Relaxed crystal structures

Y2AgCuO4 (I4/mmm), relaxed in r2SCAN:
{"group": "I4/mmm", "cell": {"a": 3.63, "c": 17.107}, "sites": [["Ag", "2a", 0, 0, 0], ["Y", "4e", 0, 0, 0.18], ["Cu", "2b", 0, 0, 0.5], ["O", "4d", 0, 0.5, 0.25], ["O", "4e", 0, 0, 0.3953]]}

Y2AgCuO4 (R-3m), relaxed in r2SCAN:
{"group": "R-3m", "cell": {"a": 3.518, "c": 35.619}, "sites": [["Ag", "3a", 0, 0, 0], ["Cu", "3b", 0, 0, 0.5], ["Y", "6c", 0, 0, 0.2464], ["O", "6c", 0, 0, 0.0578], ["O", "6c", 0, 0, 0.4492]]}

Y2AgCuO4 (Amm2), relaxed in r2SCAN:
{"group": "Amm2", "cell": {"a": 3.838, "b": 3.87, "c": 141.087}, "sites": [["Cu", "2a", 0, 0, 0.0007], ["O", "2b", 0.5, 0, 0.0039], ["Y", "2b", 0.5, 0, 0.5149], ["O", "2b", 0.5, 0, 0.0235], ["O", "2a", 0, 0, 0.5218], ["Y", "2a", 0, 0, 0.0313], ["Cu", "2b", 0.5, 0, 0.5433], ["O", "2b", 0.5, 0, 0.0437], ["O", "2a", 0, 0, 0.5424], ["Y", "2a", 0, 0, 0.056], ["O", "2b", 0.5, 0, 0.0642], ["O", "2a", 0, 0, 0.5636], ["Y", "2b", 0.5, 0, 0.5723], ["Cu", "2a", 0, 0, 0.0846], ["O", "2b", 0.5, 0, 0.0846], ["O", "2a", 0, 0, 0.5843], ["Y", "2b", 0.5, 0, 0.5971], ["O", "2b", 0.5, 0, 0.1051], ["O", "2a", 0, 0, 0.6051], ["Y", "2a", 0, 0, 0.1133], ["Cu", "2b", 0.5, 0, 0.6257], ["O", "2b", 0.5, 0, 0.1257], ["O", "2a", 0, 0, 0.6256], ["Y", "2a", 0, 0, 0.1382], ["O", "2b", 0.5, 0, 0.1464], ["O", "2a", 0, 0, 0.6462], ["Y", "2b", 0.5, 0, 0.6544], ["Cu", "2a", 0, 0, 0.1669], ["O", "2b", 0.5, 0, 0.1669], ["O", "2a", 0, 0, 0.6669], ["Y", "2b", 0.5, 0, 0.6794], ["O", "2b", 0.5, 0, 0.1875], ["O", "2a", 0, 0, 0.6876], ["Y", "2a", 0, 0, 0.1956], ["Cu", "2b", 0.5, 0, 0.7081], ["O", "2b", 0.5, 0, 0.2081], ["O", "2a", 0, 0, 0.7081], ["Y", "2a", 0, 0, 0.2206], ["O", "2b", 0.5, 0, 0.2288], ["O", "2a", 0, 0, 0.7286], ["Y", "2b", 0.5, 0, 0.7368], ["Cu", "2a", 0, 0, 0.2493], ["O", "2b", 0.5, 0, 0.2493], ["O", "2a", 0, 0, 0.7493], ["Y", "2b", 0.5, 0, 0.7618], ["O", "2b", 0.5, 0, 0.2698], ["O", "2a", 0, 0, 0.7699], ["Y", "2a", 0, 0, 0.278], ["Cu", "2b", 0.5, 0, 0.7905], ["O", "2b", 0.5, 0, 0.2905], ["O", "2a", 0, 0, 0.7904], ["Y", "2a", 0, 0, 0.3029], ["O", "2b", 0.5, 0, 0.3112], ["O", "2a", 0, 0, 0.811], ["Y", "2b", 0.5, 0, 0.8192], ["Cu", "2a", 0, 0, 0.3317], ["O", "2b", 0.5, 0, 0.3319], ["O", "2a", 0, 0, 0.8315], ["Y", "2b", 0.5, 0, 0.8441], ["O", "2b", 0.5, 0, 0.3525], ["O", "2a", 0, 0, 0.8521], ["Y", "2a", 0, 0, 0.3603], ["Cu", "2b", 0.5, 0, 0.8729], ["O", "2b", 0.5, 0, 0.3737], ["O", "2a", 0, 0, 0.8723], ["Y", "2a", 0, 0, 0.3852], ["O", "2b", 0.5, 0, 0.3946], ["O", "2a", 0, 0, 0.8926], ["Y", "2b", 0.5, 0, 0.9014], ["O", "2a", 0, 0, 0.9124], ["Ag", "2a", 0, 0, 0.422], ["Ag", "2b", 0.5, 0, 0.9243], ["Ag", "2b", 0.5, 0, 0.4392], ["Ag", "2a", 0, 0, 0.9389], ["Ag", "2a", 0, 0, 0.4549], ["Ag", "2b", 0.5, 0, 0.9549], ["Ag", "2b", 0.5, 0, 0.4707], ["Ag", "2a", 0, 0, 0.9707], ["Ag", "2a", 0, 0, 0.4864], ["Ag", "2b", 0.5, 0, 0.9862]]}

Y2AgCuO4 (P-4m2), relaxed in r2SCAN:
{"group": "P-4m2", "cell": {"a": 3.859, "c": 71.089}, "sites": [["O", "1a", 0, 0, 0], ["O", "1b", 0.5, 0.5, 0], ["Y", "2g", 0, 0.5, 0.0161], ["Cu", "2g", 0, 0.5, 0.9591], ["O", "2e", 0, 0, 0.0408], ["O", "2f", 0.5, 0.5, 0.0409], ["Y", "2g", 0, 0.5, 0.0656], ["O", "2e", 0, 0, 0.0817], ["O", "2f", 0.5, 0.5, 0.0817], ["Y", "2g", 0, 0.5, 0.9022], ["Cu", "2g", 0, 0.5, 0.1225], ["O", "2e", 0, 0, 0.1225], ["O", "2f", 0.5, 0.5, 0.1227], ["Y", "2g", 0, 0.5, 0.8528], ["O", "2e", 0, 0, 0.1633], ["O", "2f", 0.5, 0.5, 0.1635], ["Y", "2g", 0, 0.5, 0.1794], ["Cu", "2g", 0, 0.5, 0.7958], ["O", "2e", 0, 0, 0.2041], ["O", "2f", 0.5, 0.5, 0.2046], ["Y", "2g", 0, 0.5, 0.2287], ["O", "2e", 0, 0, 0.2448], ["O", "2f", 0.5, 0.5, 0.2454], ["Y", "2g", 0, 0.5, 0.7391], ["Cu", "2g", 0, 0.5, 0.2859], ["O", "2e", 0, 0, 0.2855], ["O", "2f", 0.5, 0.5, 0.2872], ["Y", "2g", 0, 0.5, 0.6902], ["O", "2e", 0, 0, 0.3257], ["O", "2f", 0.5, 0.5, 0.3281], ["Y", "2g", 0, 0.5, 0.342], ["Cu", "2g", 0, 0.5, 0.631], ["O", "2e", 0, 0, 0.366], ["O", "2f", 0.5, 0.5, 0.3742], ["Y", "2g", 0, 0.5, 0.3909], ["O", "2e", 0, 0, 0.4055], ["Ag", "2e", 0, 0, 0.4365], ["Ag", "2f", 0.5, 0.5, 0.4389], ["Ag", "2g", 0, 0.5, 0.4685], ["Ag", "2g", 0, 0.5, 0.5314], ["Ag", "1d", 0, 0, 0.5], ["Ag", "1c", 0.5, 0.5, 0.5]]}

Y2AgCuO4 (P-1), relaxed in r2SCAN:
{"group": "P-1", "cell": {"a": 3.529, "b": 4.256, "c": 8.096, "alpha": 94.34, "beta": 92.4, "gamma": 91.31}, "sites": [["Ag", "1a", 0, 0, 0], ["Y", "2i", 0.2367, 0.7307, 0.3666], ["Cu", "1e", 0.5, 0.5, 0], ["O", "2i", 0.2451, 0.2432, 0.4519], ["O", "2i", 0.2779, 0.2817, 0.8184]]}

Y2AgCuO4 (C2/m), relaxed in r2SCAN:
{"group": "C2/m", "cell": {"a": 12.016, "b": 3.528, "c": 6.068, "beta": 99.53}, "sites": [["Ag", "2a", 0, 0, 0], ["Cu", "2d", 0, 0.5, 0.5], ["Y", "4i", 0.2418, 0, 0.7456], ["O", "4i", 0.1715, 0, 0.0685], ["O", "4i", 0.6542, 0, 0.5413]]}

Y2AgCuO4 (Pmm2), relaxed in r2SCAN:
{"group": "Pmm2", "cell": {"a": 3.837, "b": 3.872, "c": 70.888}, "sites": [["Cu", "1a", 0, 0, 0.0014], ["O", "1c", 0.5, 0, 0.0079], ["Y", "1d", 0.5, 0.5, 0.0298], ["O", "1c", 0.5, 0, 0.047], ["O", "1b", 0, 0.5, 0.0434], ["Y", "1a", 0, 0, 0.0623], ["Cu", "1d", 0.5, 0.5, 0.0864], ["O", "1c", 0.5, 0, 0.0874], ["O", "1b", 0, 0.5, 0.0845], ["Y", "1a", 0, 0, 0.1115], ["O", "1c", 0.5, 0, 0.128], ["O", "1b", 0, 0.5, 0.1267], ["Y", "1d", 0.5, 0.5, 0.1438], ["Cu", "1a", 0, 0, 0.1684], ["O", "1c", 0.5, 0, 0.1686], ["O", "1b", 0, 0.5, 0.1678], ["Y", "1d", 0.5, 0.5, 0.1933], ["O", "1c", 0.5, 0, 0.2093], ["O", "1b", 0, 0.5, 0.2093], ["Y", "1a", 0, 0, 0.2256], ["Cu", "1d", 0.5, 0.5, 0.2503], ["O", "1c", 0.5, 0, 0.2503], ["O", "1b", 0, 0.5, 0.2501], ["Y", "1a", 0, 0, 0.2752], ["O", "1c", 0.5, 0, 0.2914], ["O", "1b", 0, 0.5, 0.2911], ["Y", "1d", 0.5, 0.5, 0.3075], ["Cu", "1a", 0, 0, 0.3322], ["O", "1c", 0.5, 0, 0.3322], ["O", "1b", 0, 0.5, 0.3321], ["Y", "1d", 0.5, 0.5, 0.3571], ["O", "1c", 0.5, 0, 0.3731], ["O", "1b", 0, 0.5, 0.3733], ["Y", "1a", 0, 0, 0.3894], ["Cu", "1d", 0.5, 0.5, 0.4142], ["O", "1c", 0.5, 0, 0.4141], ["O", "1b", 0, 0.5, 0.4141], ["Y", "1a", 0, 0, 0.439], ["O", "1c", 0.5, 0, 0.4552], ["O", "1b", 0, 0.5, 0.455], ["Y", "1d", 0.5, 0.5, 0.4713], ["Cu", "1a", 0, 0, 0.4961], ["O", "1c", 0.5, 0, 0.4961], ["O", "1b", 0, 0.5, 0.496], ["Y", "1d", 0.5, 0.5, 0.5209], ["O", "1c", 0.5, 0, 0.537], ["O", "1b", 0, 0.5, 0.5371], ["Y", "1a", 0, 0, 0.5533], ["Cu", "1d", 0.5, 0.5, 0.578], ["O", "1c", 0.5, 0, 0.5781], ["O", "1b", 0, 0.5, 0.5778], ["Y", "1a", 0, 0, 0.6029], ["O", "1c", 0.5, 0, 0.6193], ["O", "1b", 0, 0.5, 0.6187], ["Y", "1d", 0.5, 0.5, 0.6352], ["Cu", "1a", 0, 0, 0.66], ["O", "1c", 0.5, 0, 0.6604], ["O", "1b", 0, 0.5, 0.6595], ["Y", "1d", 0.5, 0.5, 0.6848], ["O", "1c", 0.5, 0, 0.7014], ["O", "1b", 0, 0.5, 0.7004], ["Y", "1a", 0, 0, 0.7172], ["Cu", "1d", 0.5, 0.5, 0.7422], ["O", "1c", 0.5, 0, 0.7435], ["O", "1b", 0, 0.5, 0.7404], ["Y", "1a", 0, 0, 0.767], ["O", "1c", 0.5, 0, 0.7854], ["O", "1b", 0, 0.5, 0.7809], ["Y", "1d", 0.5, 0.5, 0.7994], ["O", "1b", 0, 0.5, 0.8191], ["Ag", "1c", 0.5, 0, 0.8467], ["Ag", "1b", 0, 0.5, 0.8481], ["Ag", "1a", 0, 0, 0.8786], ["Ag", "1d", 0.5, 0.5, 0.8786], ["Ag", "1c", 0.5, 0, 0.9106], ["Ag", "1b", 0, 0.5, 0.91], ["Ag", "1a", 0, 0, 0.9418], ["Ag", "1d", 0.5, 0.5, 0.9416], ["Ag", "1c", 0.5, 0, 0.9727], ["Ag", "1b", 0, 0.5, 0.973]]}

Y2AgCuO4 (P-6m2), relaxed in r2SCAN:
{"group": "P-6m2", "cell": {"a": 3.518, "c": 11.87}, "sites": [["Ag", "1c", "1/3", "2/3", 0], ["Cu", "1f", "2/3", "1/3", 0.5], ["Y", "2g", 0, 0, 0.2607], ["O", "2h", "1/3", "2/3", 0.1734], ["O", "2i", "2/3", "1/3", 0.3476]]}

Y2AgCuO4 (P2/c), relaxed in r2SCAN:
{"group": "P2/c", "cell": {"a": 3.54, "b": 15.991, "c": 5.519, "beta": 129.29}, "sites": [["Ag", "2a", 0, 0, 0], ["Y", "2e", 0, 0.193, 0.25], ["Y", "2e", 0, 0.6731, 0.25], ["Cu", "2b", 0.5, 0.5, 0], ["O", "2f", 0.5, 0.1002, 0.25], ["O", "2f", 0.5, 0.2839, 0.25], ["O", "2f", 0.5, 0.5779, 0.25], ["O", "2f", 0.5, 0.764, 0.25]]}

AgCuO (Cmme), relaxed in r2SCAN:
{"group": "Cmme", "cell": {"a": 5.991, "b": 7.566, "c": 3.995}, "sites": [["Ag", "4c", 0, 0, 0], ["Cu", "4f", 0.25, 0.25, 0.5], ["O", "4g", 0, 0.25, 0.2468]]}

Y2AgCuO4 (P-6m2), relaxed in r2SCAN+rVV10:
{"group": "P-6m2", "cell": {"a": 3.504, "c": 11.847}, "sites": [["Ag", "1c", "1/3", "2/3", 0], ["Cu", "1f", "2/3", "1/3", 0.5], ["Y", "2g", 0, 0, 0.2605], ["O", "2h", "1/3", "2/3", 0.1731], ["O", "2i", "2/3", "1/3", 0.3477]]}

Y2AgCuO4 (C2/m), relaxed in r2SCAN:
{"group": "C2/m", "cell": {"a": 15.597, "b": 3.518, "c": 12.042, "beta": 129.79}, "sites": [["Ag", "4i", 0.1352, 0, 0.3818], ["Y", "2a", 0, 0, 0], ["Y", "2d", 0, 0.5, 0.5], ["Y", "4i", 0.2464, 0, 0.7641], ["Cu", "4i", 0.3852, 0, 0.1318], ["O", "4i", 0.1029, 0, 0.5234], ["O", "4i", 0.1601, 0, 0.2326], ["O", "4i", 0.3567, 0, 0.2553], ["O", "4i", 0.4076, 0, 0.0019]]}
